Relaxed structures from a DFT study of interstitial H in amorphous In-Zn oxide (In:Zn = 1:1)

They can include metastable forms and reference structures, such as a clean host or a free molecule. Learned potentials proposed many of the starting structures, and made any amorphous part.

A periodic cell (HIn36O90Zn36, charge +1), relaxed in r2SCAN:
163
Lattice="12.8149 0 0 0 12.8149 0 0 0 12.8149" pbc="T T T"
O 11.144 11.946 0.325
O 1.13 11.594 0.448
O 2.999 9.237 0.579
In 5.216 12.612 0.636
In 9.689 10.445 0.664
O 6.495 1.474 0.878
Zn 4.874 8.956 0.879
O 8.71 3.525 1.232
Zn 11.795 1.968 1.325
Zn 7.583 5.101 1.282
In 4.608 5.556 1.285
O 0.668 6.383 1.304
O 5.585 10.713 1.336
O 3.805 3.527 1.446
O 11.577 3.897 1.444
O 8.274 6.883 1.478
In 10.4 7.142 1.54
In 8.44 0.914 1.589
Zn 12.589 12.32 1.605
O 5.541 7.446 1.83
Zn 2.158 10.484 1.78
O 10.71 9.096 1.927
O 8.638 11.729 2.027
In 2.291 2.032 2.114
O 4.126 0.907 2.339
O 0.385 1.191 2.374
In 5.468 2.589 2.408
O 10.209 1.463 2.519
O 6.153 4.603 2.507
Zn 6.98 10.936 2.636
Zn 1.645 7.305 2.706
In 12.724 4.98 2.839
In 9.934 3.627 2.921
Zn 7.264 7.814 2.86
O 3.363 6.231 2.96
O 1.129 9.117 2.985
O 10.665 5.86 3.109
O 12.028 11.491 3.197
O 1.513 3.583 3.298
Zn 12.027 9.54 3.338
O 2.536 11.534 3.422
O 7.254 1.696 3.49
Zn 4.641 7.505 3.64
Zn 10.515 12.698 3.718
O 7.541 9.47 3.775
H 7.686 2.471 3.899
Zn 4.052 12.648 4.046
O 11.6 3.53 4.158
O 5.97 11.845 4.232
Zn 0.161 2.185 4.332
O 0.885 6.156 4.292
O 8.471 4.3 4.381
In 2.792 4.785 4.4
Zn 2.391 9.742 4.394
O 4.637 3.621 4.536
In 6.364 4.905 4.535
O 6.389 6.992 4.481
O 4.144 9.073 4.493
In 0.708 12.178 4.547
Zn 9.741 6.102 4.738
O 1.746 1.163 4.808
O 11.814 0.604 5.061
O 11.188 9.662 5.096
O 9.165 12.208 5.094
In 9.165 9.857 5.177
In 7.278 0.341 5.301
In 5.773 10.006 5.342
O 9.181 7.659 5.692
O 1.208 10.505 5.747
O 4.362 0.791 5.8
Zn 5.066 2.589 6.141
Zn 11.297 3.618 6.067
O 7.102 2.263 6.221
O 2.813 5.674 6.292
O 10.194 5.202 6.438
In 0.643 6.001 6.402
Zn 2.481 1.069 6.54
In 8.489 3.847 6.544
O 0.29 3.924 6.509
In 7.203 7.371 6.491
Zn 12.458 9.542 6.537
O 7.521 9.744 6.502
O 6.729 5.184 6.573
In 10.654 0.265 6.761
O 10.118 2.338 7.02
O 4.604 10.628 6.998
O 12.338 7.615 7.128
Zn 2.614 10.48 7.19
Zn 3.683 7.219 7.294
O 5.435 7.998 7.344
Zn 4.851 12.477 7.338
O 6.89 12.652 7.325
In 10.334 7.035 7.577
O 2.431 8.63 7.715
O 9.856 11.389 7.698
O 12.447 0.644 7.835
Zn 0.29 2.448 7.794
O 2.276 2.692 7.844
O 2.486 12.366 7.809
Zn 7.938 11.154 7.9
O 5.132 3.025 8.049
Zn 2.59 4.641 8.105
Zn 5.616 4.953 8.185
O 8.263 6.842 8.225
O 12.743 10.17 8.403
In 6.889 1.78 8.483
Zn 5.352 9.544 8.476
O 8.253 3.676 8.614
O 1.056 5.855 8.574
O 3.96 5.868 8.761
O 10.156 8.657 9.021
In 0.771 12.181 9.039
O 4.997 0.531 9.083
In 0.994 8.064 9.052
In 9.995 2.597 9.239
O 8.765 0.905 9.338
In 3.507 1.914 9.301
In 10.861 10.565 9.293
O 12.048 3.088 9.413
O 10.65 5.911 9.449
Zn 8.215 8.388 9.386
O 7.222 9.991 9.364
Zn 12.395 5.088 9.516
In 8.412 5.425 9.854
O 6.246 5.459 10.005
O 4.651 10.186 10.203
O 1.687 0.992 10.289
O 11.709 12.176 10.399
Zn 4.775 12.141 10.466
O 1.389 10.782 10.616
O 6.643 2.228 10.655
O 3.702 3.408 10.674
In 4.473 6.647 10.688
O 2.645 7.777 10.736
Zn 7.731 0.412 10.882
Zn 5.557 3.855 10.892
In 10.715 7.617 10.89
O 0.011 7.673 10.851
O 8.548 7.228 10.98
In 0.551 2.552 11.098
O 9.402 3.849 11.075
O 0.285 4.657 11.434
In 2.986 9.774 11.404
In 6.549 10.016 11.389
O 10.789 9.686 11.562
O 6.44 12.082 11.618
Zn 10.687 0.449 11.706
O 5.673 8.074 11.877
In 12.533 10.781 11.876
Zn 2.037 0.182 12.128
In 1.313 6.515 12.117
O 3.727 12.15 12.091
O 11.639 2.105 12.181
In 7.816 2.923 12.235
O 8.927 1.016 12.325
In 11.073 4.311 12.287
Zn 3.128 3.584 12.444
O 3.376 5.677 12.367
O 6.329 4.533 12.647
O 10.784 6.336 12.555
Zn 7.524 7.579 12.58
O 1.852 2.081 12.811
O 8.014 9.498 12.752

A periodic cell (HIn36O90Zn36, charge +1), relaxed in HSE06:
163
Lattice="12.8149 0 0 0 12.8149 0 0 0 12.8149" pbc="T T T"
O 11.14 11.936 0.327
O 1.117 11.613 0.44
O 3.014 9.277 0.54
In 5.231 12.594 0.628
In 9.691 10.443 0.662
O 6.497 1.431 0.885
Zn 4.878 8.967 0.865
Zn 11.771 1.989 1.331
O 8.675 3.489 1.274
Zn 7.553 5.077 1.288
In 4.55 5.57 1.342
O 0.719 6.332 1.291
O 5.6 10.719 1.344
O 3.807 3.536 1.447
O 11.55 3.916 1.437
O 8.245 6.869 1.461
In 10.354 7.134 1.538
In 8.44 0.918 1.59
Zn 12.589 12.325 1.613
O 5.5 7.445 1.838
Zn 2.147 10.49 1.757
O 10.692 9.079 1.911
O 8.63 11.735 2
In 2.288 2.05 2.1
O 4.113 0.936 2.341
O 0.383 1.214 2.352
In 5.481 2.583 2.354
O 10.197 1.461 2.53
O 6.114 4.599 2.511
Zn 1.613 7.289 2.719
Zn 6.986 10.944 2.656
In 12.718 4.964 2.83
In 9.923 3.627 2.924
Zn 7.233 7.803 2.851
O 3.35 6.238 3.01
O 1.124 9.112 2.967
O 10.652 5.863 3.1
O 12.037 11.498 3.205
O 1.519 3.583 3.301
Zn 12.011 9.546 3.324
O 2.53 11.536 3.413
O 7.226 1.701 3.498
Zn 4.643 7.51 3.673
Zn 10.513 12.7 3.74
O 7.55 9.457 3.76
H 7.659 2.475 3.897
Zn 4.043 12.672 4.04
O 11.595 3.521 4.139
Zn 0.149 2.156 4.306
O 0.85 6.135 4.289
O 5.974 11.851 4.256
O 8.461 4.288 4.382
In 2.781 4.778 4.418
Zn 2.393 9.75 4.364
In 6.36 4.892 4.539
O 6.393 6.968 4.48
O 4.153 9.087 4.508
O 4.625 3.664 4.586
In 0.707 12.16 4.559
Zn 9.737 6.095 4.74
O 1.723 1.137 4.823
O 11.812 0.582 5.082
O 11.164 9.653 5.087
O 9.153 12.203 5.102
In 9.149 9.836 5.157
In 7.285 0.344 5.311
In 5.763 10.025 5.358
O 9.169 7.652 5.698
O 1.21 10.487 5.736
O 4.347 0.8 5.81
Zn 11.284 3.618 6.048
O 7.115 2.257 6.231
Zn 5.076 2.585 6.151
O 2.782 5.689 6.289
O 10.181 5.198 6.436
In 0.626 5.986 6.395
In 8.483 3.846 6.548
O 0.264 3.928 6.527
In 7.2 7.359 6.487
Zn 12.453 9.531 6.524
O 7.519 9.754 6.48
Zn 2.473 1.063 6.551
O 6.739 5.182 6.569
In 10.665 0.274 6.784
O 10.117 2.338 7.021
O 4.6 10.637 7.007
O 12.329 7.596 7.114
Zn 2.603 10.476 7.197
Zn 3.684 7.223 7.31
O 5.442 8 7.322
Zn 4.85 12.487 7.342
O 6.889 12.662 7.331
In 10.328 7.029 7.575
O 9.866 11.421 7.734
Zn 0.292 2.457 7.817
O 2.435 8.631 7.756
O 2.462 12.355 7.814
O 12.448 0.649 7.852
O 2.284 2.698 7.853
Zn 7.948 11.158 7.884
O 5.156 3.021 8.063
Zn 2.592 4.658 8.097
Zn 5.633 4.948 8.198
O 8.266 6.848 8.22
O 12.748 10.171 8.395
In 6.897 1.777 8.489
Zn 5.364 9.547 8.466
O 8.27 3.697 8.616
O 1.05 5.852 8.562
O 3.975 5.869 8.768
In 0.982 8.032 9.032
O 10.178 8.658 9.017
In 0.77 12.187 9.046
O 4.976 0.538 9.09
In 9.993 2.613 9.229
O 8.773 0.935 9.345
In 3.514 1.933 9.305
In 10.885 10.558 9.287
O 12.035 3.09 9.429
O 10.654 5.924 9.441
Zn 8.244 8.392 9.384
O 7.222 9.978 9.351
Zn 12.393 5.088 9.514
In 8.421 5.437 9.848
O 6.256 5.465 10.02
O 4.649 10.179 10.209
O 1.68 1.012 10.288
O 11.712 12.169 10.401
Zn 4.776 12.135 10.469
O 1.391 10.792 10.624
O 6.685 2.224 10.651
O 3.731 3.404 10.679
In 4.486 6.63 10.7
O 0.027 7.627 10.824
O 2.655 7.743 10.751
Zn 7.731 0.428 10.896
Zn 5.589 3.836 10.897
In 10.736 7.62 10.886
O 8.577 7.223 10.972
In 0.54 2.545 11.105
O 9.433 3.875 11.079
O 0.298 4.648 11.43
In 2.975 9.742 11.363
In 6.556 10.014 11.364
O 10.832 9.678 11.553
O 6.449 12.063 11.602
Zn 10.697 0.452 11.718
O 5.685 8.081 11.864
In 12.536 10.803 11.874
Zn 2.045 0.197 12.126
In 1.327 6.502 12.109
O 3.745 12.211 12.096
O 11.641 2.114 12.185
In 7.871 2.934 12.218
O 8.934 1.028 12.334
In 11.103 4.338 12.276
Zn 3.139 3.589 12.439
O 3.405 5.678 12.381
O 6.383 4.469 12.634
O 10.806 6.355 12.563
Zn 7.538 7.592 12.555
O 8.041 9.509 12.702
O 1.85 2.103 12.807

A periodic cell (HIn36O90Zn36, charge -1), relaxed in r2SCAN:
163
Lattice="12.8149 0 0 0 12.8149 0 0 0 12.8149" pbc="T T T"
O 2.025 2.064 0.011
O 7.986 9.289 0.08
O 11.145 11.895 0.299
O 1.142 11.549 0.44
O 3.115 9.276 0.578
In 9.718 10.313 0.632
In 5.192 12.57 0.597
O 6.474 1.428 0.755
Zn 4.998 8.95 0.859
O 8.793 3.661 1.068
In 4.752 5.501 1.227
O 0.524 6.463 1.317
Zn 11.831 2.068 1.408
Zn 7.936 5.389 1.435
O 5.596 10.731 1.39
In 8.389 0.766 1.53
O 3.831 3.522 1.642
O 11.435 3.987 1.594
In 10.892 7.086 1.631
Zn 12.578 12.33 1.56
O 11.013 9.118 1.73
O 5.746 7.447 1.787
Zn 2.178 10.444 1.788
O 8.656 11.594 1.967
In 2.34 2.04 2.15
O 4.174 0.872 2.308
O 0.421 1.184 2.34
O 10.223 1.337 2.411
In 5.614 2.549 2.399
O 6.348 4.605 2.37
O 8.861 6.736 2.446
Zn 1.65 7.258 2.717
Zn 6.979 10.933 2.698
O 3.453 6.259 2.852
In 9.685 3.311 2.987
In 12.701 4.93 3.027
Zn 7.433 7.875 2.967
O 1.185 9.091 3.009
O 12.075 11.476 3.167
O 7.421 1.678 3.295
O 1.496 3.557 3.367
Zn 12.05 9.512 3.352
O 2.556 11.531 3.424
O 11.347 6.433 3.507
Zn 4.718 7.563 3.525
Zn 10.553 12.644 3.691
O 7.538 9.542 3.919
Zn 4.096 12.648 4.024
O 11.462 3.44 4.144
In 2.909 4.802 4.326
O 5.974 11.878 4.277
Zn 0.151 2.192 4.396
O 8.572 4.467 4.351
In 6.464 4.93 4.427
O 1.142 6.099 4.351
O 4.197 9.097 4.435
Zn 2.439 9.741 4.403
O 4.738 3.672 4.498
Zn 9.715 6.254 4.489
O 6.379 7.011 4.474
In 0.729 12.169 4.509
O 1.754 1.149 4.785
O 11.834 0.587 5.044
In 7.339 0.514 5.114
O 11.21 9.721 5.104
O 9.182 12.258 5.054
In 9.188 9.946 5.352
In 5.79 10.017 5.394
O 9.2 7.729 5.702
O 4.351 0.888 5.781
O 1.22 10.5 5.75
Zn 11.264 3.677 6.05
O 7.121 2.358 6.16
Zn 5.096 2.683 6.152
O 2.907 5.543 6.344
O 0.281 3.859 6.443
O 10.207 5.269 6.356
In 0.746 5.913 6.442
Zn 2.491 1.139 6.511
In 8.516 3.932 6.5
O 6.748 5.233 6.511
In 7.21 7.41 6.451
Zn 12.434 9.542 6.56
O 7.501 9.776 6.64
In 10.629 0.3 6.735
O 4.489 10.736 6.918
O 10.112 2.374 7.005
O 12.492 7.594 7.143
Zn 3.687 7.112 7.204
O 5.361 8.058 7.174
Zn 2.515 10.644 7.196
Zn 4.973 12.54 7.226
O 6.954 12.743 7.205
In 10.39 7.017 7.5
O 9.88 11.337 7.56
Zn 0.253 2.47 7.837
O 12.375 0.674 7.854
O 2.253 2.659 7.861
O 2.658 8.75 7.908
Zn 7.924 11.275 7.944
O 2.402 12.504 7.915
O 5.184 3.098 8.066
Zn 5.689 5.025 8.139
O 8.241 6.883 8.188
Zn 2.697 4.553 8.281
In 6.936 1.818 8.408
Zn 4.672 9.389 8.366
O 12.702 10.191 8.403
O 8.27 3.719 8.563
O 1.12 5.794 8.625
O 4.019 5.909 8.784
O 10.305 8.585 8.93
O 4.987 0.52 9.016
In 1.052 8.075 9.086
In 0.632 12.174 9.078
In 9.995 2.636 9.248
Zn 8.32 8.482 9.236
O 8.806 0.902 9.268
In 3.273 1.606 9.318
In 10.724 10.56 9.294
O 10.643 5.872 9.406
O 12.063 3.097 9.47
Zn 12.407 5.103 9.602
O 7.943 10.291 9.642
In 8.408 5.46 9.829
O 6.253 5.387 10.04
O 4.77 10.147 10.12
O 1.506 0.921 10.393
Zn 4.94 12.097 10.395
O 11.64 12.136 10.407
O 3.445 3.289 10.527
Zn 5.389 3.656 10.51
O 6.655 2.149 10.556
O 1.375 10.675 10.594
In 4.487 6.619 10.738
O 8.557 7.327 10.847
O 2.666 7.801 10.761
Zn 7.783 0.414 10.851
O 0.013 7.597 10.85
In 10.715 7.567 10.872
O 9.271 3.834 11.064
In 0.619 2.652 11.236
In 6.732 9.95 11.325
In 3.066 9.812 11.402
O 0.187 4.692 11.534
O 10.762 9.649 11.503
O 6.509 12.013 11.616
Zn 10.705 0.477 11.767
O 5.678 8.105 11.807
In 12.521 10.727 11.863
O 3.752 12.115 11.966
Zn 2.049 0.157 12.187
In 1.325 6.47 12.154
O 8.92 1.055 12.305
O 11.663 2.144 12.264
In 7.562 2.977 12.276
In 10.829 4.257 12.424
O 3.371 5.664 12.38
Zn 3.542 3.464 12.471
O 5.664 4.042 12.505
Zn 7.524 7.433 12.501
O 10.576 6.32 12.589
H 7.365 5.858 12.783

A periodic cell (HIn36O90Zn36, charge -1), relaxed in HSE06:
163
Lattice="12.8149 0 0 0 12.8149 0 0 0 12.8149" pbc="T T T"
O 8.006 9.313 0.039
O 11.141 11.9 0.304
O 1.128 11.569 0.439
O 3.118 9.3 0.549
In 9.713 10.337 0.63
In 5.199 12.565 0.593
O 6.464 1.414 0.746
Zn 4.994 8.956 0.85
O 8.725 3.613 1.128
In 4.733 5.498 1.25
O 0.627 6.381 1.309
Zn 11.786 2.072 1.391
Zn 7.872 5.342 1.447
O 5.604 10.738 1.383
In 8.37 0.797 1.555
O 3.831 3.518 1.629
O 11.406 3.996 1.565
In 10.742 7.102 1.647
Zn 12.58 12.335 1.575
O 5.711 7.444 1.794
O 10.931 9.114 1.772
Zn 2.165 10.449 1.769
O 8.641 11.621 1.942
In 2.333 2.054 2.121
O 4.15 0.883 2.297
O 0.403 1.218 2.316
O 10.198 1.356 2.441
In 5.607 2.538 2.366
O 6.3 4.594 2.407
O 8.795 6.706 2.444
Zn 1.657 7.249 2.715
Zn 6.981 10.947 2.701
O 3.457 6.244 2.883
In 9.72 3.351 2.98
In 12.719 4.938 2.963
Zn 7.387 7.861 2.973
O 1.181 9.083 2.99
O 12.081 11.483 3.179
O 7.332 1.622 3.304
Zn 12.043 9.519 3.345
O 1.506 3.558 3.35
O 11.31 6.385 3.448
O 2.546 11.525 3.42
Zn 4.718 7.543 3.557
Zn 10.541 12.647 3.711
O 7.537 9.536 3.898
Zn 4.088 12.659 4.013
O 11.493 3.452 4.119
Zn 0.137 2.15 4.318
In 2.892 4.799 4.336
O 1.114 6.082 4.341
O 5.962 11.865 4.293
O 8.572 4.437 4.358
Zn 2.445 9.739 4.375
O 4.718 3.708 4.546
In 6.463 4.912 4.451
Zn 9.728 6.229 4.522
O 6.377 6.987 4.497
O 4.201 9.082 4.465
In 0.725 12.146 4.532
O 1.726 1.122 4.791
In 7.327 0.498 5.128
O 11.826 0.566 5.057
O 11.191 9.711 5.105
O 9.162 12.244 5.06
In 9.172 9.922 5.305
In 5.784 10.024 5.396
O 9.197 7.719 5.706
O 1.225 10.476 5.736
O 4.34 0.887 5.785
Zn 11.27 3.68 6.022
O 7.141 2.347 6.173
Zn 5.111 2.667 6.155
O 2.883 5.575 6.335
O 10.203 5.269 6.36
In 0.734 5.922 6.425
Zn 2.482 1.129 6.511
O 0.256 3.901 6.5
In 8.525 3.923 6.508
O 6.775 5.228 6.52
In 7.22 7.402 6.46
Zn 12.44 9.529 6.555
O 7.507 9.778 6.6
In 10.64 0.314 6.752
O 4.49 10.728 6.923
O 10.123 2.38 7.004
O 12.485 7.58 7.144
Zn 3.711 7.114 7.213
O 5.392 8.045 7.206
Zn 2.504 10.625 7.2
Zn 4.955 12.539 7.236
O 6.94 12.746 7.219
In 10.388 7.015 7.511
O 9.884 11.387 7.603
O 12.382 0.689 7.859
Zn 0.254 2.486 7.853
O 2.264 2.664 7.858
O 2.658 8.733 7.921
Zn 7.929 11.262 7.923
O 2.392 12.486 7.898
O 5.212 3.089 8.071
Zn 2.705 4.571 8.24
Zn 5.716 5.011 8.155
O 8.264 6.886 8.191
In 6.946 1.815 8.411
Zn 4.688 9.397 8.368
O 12.72 10.242 8.377
O 8.295 3.737 8.572
O 1.131 5.795 8.617
O 4.041 5.901 8.79
O 10.325 8.603 8.933
O 4.962 0.523 9.028
In 1.106 7.982 9.088
In 0.646 12.197 9.07
In 9.994 2.65 9.245
O 8.807 0.937 9.283
In 3.295 1.65 9.316
Zn 8.347 8.479 9.255
In 10.788 10.565 9.264
O 10.661 5.89 9.409
O 12.048 3.099 9.486
Zn 12.416 5.099 9.59
O 7.849 10.257 9.608
In 8.43 5.468 9.834
O 6.276 5.402 10.052
O 4.737 10.145 10.133
O 1.525 0.949 10.372
Zn 4.92 12.093 10.403
O 11.645 12.146 10.405
O 3.487 3.297 10.537
Zn 5.423 3.67 10.541
O 6.682 2.165 10.555
O 1.379 10.719 10.613
In 4.508 6.614 10.74
O 0.045 7.549 10.829
O 2.682 7.78 10.766
Zn 7.775 0.434 10.868
O 8.605 7.314 10.851
In 10.75 7.584 10.869
O 9.296 3.86 11.088
In 0.61 2.634 11.236
In 6.716 9.964 11.321
In 3.043 9.797 11.381
O 0.203 4.673 11.526
O 10.81 9.648 11.512
O 6.503 12.012 11.603
Zn 10.693 0.482 11.774
O 5.689 8.113 11.79
In 12.522 10.772 11.856
O 3.76 12.147 11.983
Zn 2.057 0.162 12.17
In 1.348 6.443 12.155
O 8.913 1.061 12.327
O 11.661 2.15 12.251
In 7.588 2.974 12.276
In 10.893 4.295 12.382
O 3.404 5.671 12.377
Zn 3.553 3.469 12.467
O 5.701 4.038 12.531
Zn 7.531 7.451 12.471
O 10.64 6.345 12.592
O 2.014 2.074 12.813
H 7.373 5.867 12.78

A periodic cell (In36O90Zn36), relaxed in r2SCAN:
162
Lattice="12.8149 0 0 0 12.8149 0 0 0 12.8149" pbc="T T T"
O 1.881 2.065 0.023
O 7.971 9.517 0.032
O 11.165 11.906 0.331
O 1.149 11.562 0.434
O 3.064 9.253 0.602
In 5.21 12.613 0.611
In 9.695 10.421 0.685
O 6.468 1.517 0.77
Zn 4.954 8.99 0.885
O 8.89 3.707 1.089
Zn 7.606 5.141 1.252
In 4.65 5.521 1.3
O 0.671 6.384 1.321
Zn 11.793 1.94 1.369
O 5.566 10.762 1.422
O 3.857 3.494 1.488
O 11.612 3.86 1.495
O 8.305 6.916 1.501
In 10.436 7.131 1.546
Zn 12.611 12.295 1.594
In 8.348 0.841 1.669
O 5.574 7.44 1.818
Zn 2.183 10.475 1.792
O 10.766 9.084 1.906
In 2.319 2.022 2.148
O 8.67 11.668 2.087
O 4.136 0.872 2.326
O 0.411 1.157 2.384
O 10.181 1.45 2.491
In 5.554 2.528 2.461
O 6.216 4.579 2.498
Zn 1.66 7.299 2.711
Zn 6.974 10.936 2.718
In 12.71 4.976 2.865
Zn 7.294 7.824 2.889
In 9.865 3.571 2.953
O 3.381 6.231 2.953
O 1.134 9.109 2.986
O 10.719 5.891 3.133
O 12.031 11.483 3.191
O 1.511 3.578 3.309
Zn 12.027 9.534 3.35
O 7.241 1.584 3.376
O 2.533 11.533 3.437
Zn 4.673 7.505 3.624
Zn 10.505 12.683 3.697
O 7.538 9.461 3.85
Zn 4.101 12.608 4.035
O 11.562 3.511 4.17
Zn 0.15 2.195 4.343
O 0.904 6.142 4.311
O 5.954 11.802 4.312
O 8.54 4.46 4.408
In 2.8 4.792 4.39
Zn 2.392 9.737 4.393
In 6.417 4.882 4.528
O 6.404 6.976 4.482
O 4.136 9.058 4.481
In 0.707 12.195 4.521
O 4.642 3.668 4.559
Zn 9.756 6.138 4.745
O 1.734 1.179 4.817
O 11.809 0.601 5.05
O 11.169 9.666 5.096
O 9.163 12.234 5.086
In 7.296 0.463 5.181
In 9.151 9.912 5.263
In 5.751 9.962 5.42
O 9.198 7.679 5.741
O 1.166 10.49 5.728
O 4.342 0.835 5.787
Zn 11.289 3.604 6.074
O 7.087 2.336 6.22
Zn 5.062 2.623 6.151
O 2.783 5.655 6.307
In 0.613 5.962 6.42
Zn 2.484 1.108 6.541
O 0.288 3.893 6.507
In 8.503 3.882 6.535
O 10.245 5.225 6.463
In 7.203 7.391 6.504
O 6.731 5.221 6.588
Zn 12.386 9.577 6.563
O 7.511 9.744 6.592
In 10.628 0.273 6.739
O 4.48 10.715 6.937
O 10.095 2.347 7.017
O 12.405 7.636 7.143
Zn 3.669 7.149 7.203
O 5.351 8.081 7.164
Zn 2.496 10.615 7.151
Zn 4.941 12.514 7.268
O 6.935 12.713 7.252
In 10.359 7.036 7.588
O 9.877 11.346 7.611
Zn 0.281 2.447 7.831
O 2.399 12.448 7.846
O 12.375 0.669 7.874
O 2.263 2.715 7.885
O 2.644 8.758 7.914
Zn 7.918 11.218 7.926
O 5.118 3.033 8.069
Zn 2.595 4.65 8.165
Zn 5.626 4.947 8.194
O 8.237 6.902 8.263
Zn 4.651 9.397 8.391
O 12.717 10.182 8.415
In 6.909 1.804 8.464
O 8.259 3.708 8.604
O 1.063 5.872 8.603
O 3.978 5.906 8.758
O 5 0.517 9.046
O 10.268 8.61 9.021
In 1.025 8.117 9.075
In 0.7 12.199 9.077
In 9.997 2.611 9.243
O 8.781 0.905 9.334
In 3.488 1.874 9.31
In 10.763 10.576 9.306
O 12.052 3.098 9.44
Zn 8.294 8.458 9.38
O 10.644 5.896 9.452
Zn 12.402 5.099 9.579
O 7.842 10.263 9.631
In 8.41 5.444 9.871
O 6.242 5.46 10.015
O 4.718 10.152 10.148
O 1.649 0.991 10.327
Zn 4.815 12.119 10.425
O 11.675 12.143 10.42
O 6.663 2.22 10.63
O 1.389 10.722 10.598
O 3.712 3.371 10.688
In 4.493 6.651 10.721
O 2.679 7.797 10.777
Zn 7.75 0.39 10.88
Zn 5.572 3.835 10.884
In 10.743 7.591 10.904
O 0.042 7.661 10.867
O 8.564 7.251 10.994
O 9.376 3.82 11.058
In 0.539 2.571 11.156
In 6.649 10.017 11.322
In 3.032 9.809 11.435
O 0.257 4.655 11.48
O 10.781 9.652 11.583
O 6.426 12.074 11.616
Zn 10.671 0.428 11.756
O 5.707 8.11 11.863
In 12.535 10.732 11.87
O 3.727 12.095 12.039
Zn 2.048 0.175 12.143
In 1.324 6.487 12.138
O 11.625 2.082 12.216
In 7.8 2.882 12.269
O 8.904 0.969 12.38
In 10.959 4.257 12.387
O 3.397 5.652 12.382
Zn 3.189 3.544 12.479
O 6.334 4.541 12.641
O 10.79 6.307 12.562
Zn 7.55 7.605 12.602

A periodic cell (HIn36O90Zn36, charge +1), relaxed in r2SCAN:
163
Lattice="12.8149 0 0 0 12.8149 0 0 0 12.8149" pbc="T T T"
O 7.943 9.598 0.158
O 11.259 11.974 0.284
O 1.19 11.586 0.41
O 3.037 9.27 0.594
In 9.87 10.426 0.602
In 5.188 12.632 0.672
O 6.459 1.515 0.786
Zn 4.882 8.982 0.943
O 8.881 3.701 1.105
Zn 11.751 1.938 1.339
Zn 7.614 5.138 1.269
In 4.658 5.518 1.294
O 0.622 6.385 1.322
O 3.867 3.501 1.449
O 11.607 3.868 1.49
O 8.324 6.916 1.497
In 10.477 7.097 1.549
O 5.535 10.785 1.551
Zn 12.687 12.321 1.599
In 8.338 0.814 1.662
O 5.57 7.442 1.834
Zn 2.152 10.477 1.795
O 10.788 9.058 1.89
Zn 7.348 10.428 2.018
O 8.837 11.652 2.006
In 2.3 2.092 2.066
O 4.082 0.902 2.36
O 0.406 1.213 2.352
O 10.159 1.45 2.482
In 5.532 2.529 2.481
O 6.218 4.572 2.506
Zn 1.642 7.276 2.711
In 12.716 4.949 2.889
O 3.367 6.205 2.939
Zn 7.295 7.726 2.925
In 9.877 3.568 2.955
O 1.134 9.09 2.986
O 10.726 5.87 3.144
O 12.022 11.475 3.145
O 1.527 3.562 3.345
Zn 12.041 9.523 3.335
O 7.187 1.486 3.367
O 2.449 11.521 3.437
H 5.777 11.57 3.443
Zn 4.642 7.468 3.634
Zn 10.482 12.653 3.65
O 7.541 9.48 3.696
Zn 3.72 0.04 4.149
O 11.579 3.476 4.168
Zn 0.167 2.134 4.288
O 0.909 6.139 4.316
O 8.54 4.443 4.406
In 2.803 4.798 4.424
Zn 2.374 9.729 4.404
O 5.699 11.833 4.38
O 4.642 3.648 4.547
In 6.418 4.855 4.538
O 6.381 6.962 4.493
O 4.107 9.021 4.492
In 0.635 12.12 4.582
Zn 9.759 6.119 4.747
O 1.751 1.075 4.828
O 11.783 0.584 5.012
O 11.181 9.694 5.082
In 9.145 9.894 5.118
O 9.142 12.215 5.057
In 7.299 0.469 5.187
In 5.709 9.908 5.41
O 9.19 7.684 5.694
O 1.201 10.475 5.774
O 4.287 0.892 5.859
Zn 11.309 3.624 6.066
O 7.088 2.345 6.216
Zn 5.059 2.651 6.173
O 2.819 5.688 6.324
In 0.648 5.998 6.43
O 0.302 3.929 6.511
In 8.512 3.881 6.546
O 10.237 5.224 6.469
In 7.223 7.357 6.485
Zn 12.433 9.535 6.541
O 7.52 9.764 6.456
Zn 2.412 1.123 6.607
O 6.731 5.208 6.586
In 10.636 0.291 6.724
O 10.111 2.352 7.024
O 4.578 10.67 7.025
O 12.354 7.625 7.145
O 5.43 8.094 7.219
Zn 2.593 10.507 7.226
O 6.883 12.705 7.204
Zn 3.696 7.243 7.283
Zn 4.86 12.521 7.3
In 10.343 7.054 7.581
O 9.833 11.424 7.665
O 12.452 0.664 7.783
Zn 0.269 2.483 7.822
O 2.466 8.657 7.774
Zn 7.909 11.208 7.819
O 2.472 12.391 7.835
O 2.262 2.726 7.902
O 5.13 3.053 8.085
Zn 2.608 4.675 8.157
Zn 5.635 4.972 8.204
O 8.262 6.866 8.239
O 12.729 10.199 8.39
In 6.896 1.804 8.464
Zn 5.321 9.562 8.476
O 8.249 3.713 8.613
O 1.049 5.862 8.615
O 3.989 5.924 8.77
O 10.171 8.683 9.021
In 0.751 12.214 9.029
O 5.025 0.53 9.08
In 1.012 8.074 9.081
In 10.846 10.605 9.246
O 8.737 0.907 9.34
In 3.523 1.914 9.319
In 9.968 2.61 9.251
O 7.236 10.035 9.336
O 12.024 3.098 9.423
Zn 8.231 8.432 9.354
O 10.635 5.944 9.463
Zn 12.373 5.098 9.561
In 8.418 5.459 9.886
O 6.258 5.499 10.024
O 4.67 10.184 10.211
O 1.668 1.012 10.298
O 11.696 12.193 10.371
Zn 4.816 12.143 10.47
O 1.414 10.762 10.563
O 6.657 2.237 10.655
O 3.73 3.436 10.662
In 4.475 6.654 10.728
O 2.652 7.782 10.777
Zn 7.713 0.427 10.908
Zn 5.593 3.868 10.889
In 10.725 7.629 10.891
O 0.018 7.713 10.881
O 8.536 7.327 11
In 0.528 2.582 11.118
O 9.37 3.843 11.063
In 3.001 9.788 11.418
In 6.584 9.994 11.354
O 0.241 4.671 11.461
O 10.793 9.706 11.559
Zn 10.67 0.461 11.718
O 6.459 12.042 11.665
In 12.579 10.804 11.82
O 5.699 8.115 11.914
Zn 2.063 0.212 12.116
In 1.294 6.497 12.142
O 3.748 12.16 12.082
O 11.616 2.111 12.189
In 7.803 2.9 12.284
O 8.907 0.982 12.379
Zn 3.182 3.594 12.441
In 10.974 4.275 12.376
O 3.381 5.68 12.393
O 10.751 6.323 12.533
O 6.334 4.579 12.65
Zn 7.539 7.61 12.633
O 1.874 2.113 12.783
